Relaxed structures: Ni2Ga3 with Co on 4 of 8 Ni sites

The cell and atoms relaxed within their starting symmetry. The learned potential PET-MAD chose the sites of any additives.

The crystal (Co4Ga12Ni4), relaxed in r2SCAN:
{"group": "P-1", "cell": {"a": 6.293, "b": 6.294, "c": 7.999, "alpha": 71.47, "beta": 71.48, "gamma": 66.75}, "sites": [["Co", "2i", 0.1541, 0.481, 0.5921], ["Co", "2i", 0.3424, 0.0159, 0.1611], ["Ga", "2i", 0.0955, 0.7626, 0.7812], ["Ga", "2i", 0.0979, 0.7643, 0.2878], ["Ga", "2i", 0.2441, 0.2495, 0.3762], ["Ga", "2i", 0.2557, 0.2507, 0.8739], ["Ga", "2i", 0.4029, 0.741, 0.9665], ["Ga", "2i", 0.4037, 0.732, 0.4631], ["Ni", "2i", 0.154, 0.4938, 0.0872], ["Ni", "2i", 0.3501, 0.0093, 0.6595]]}
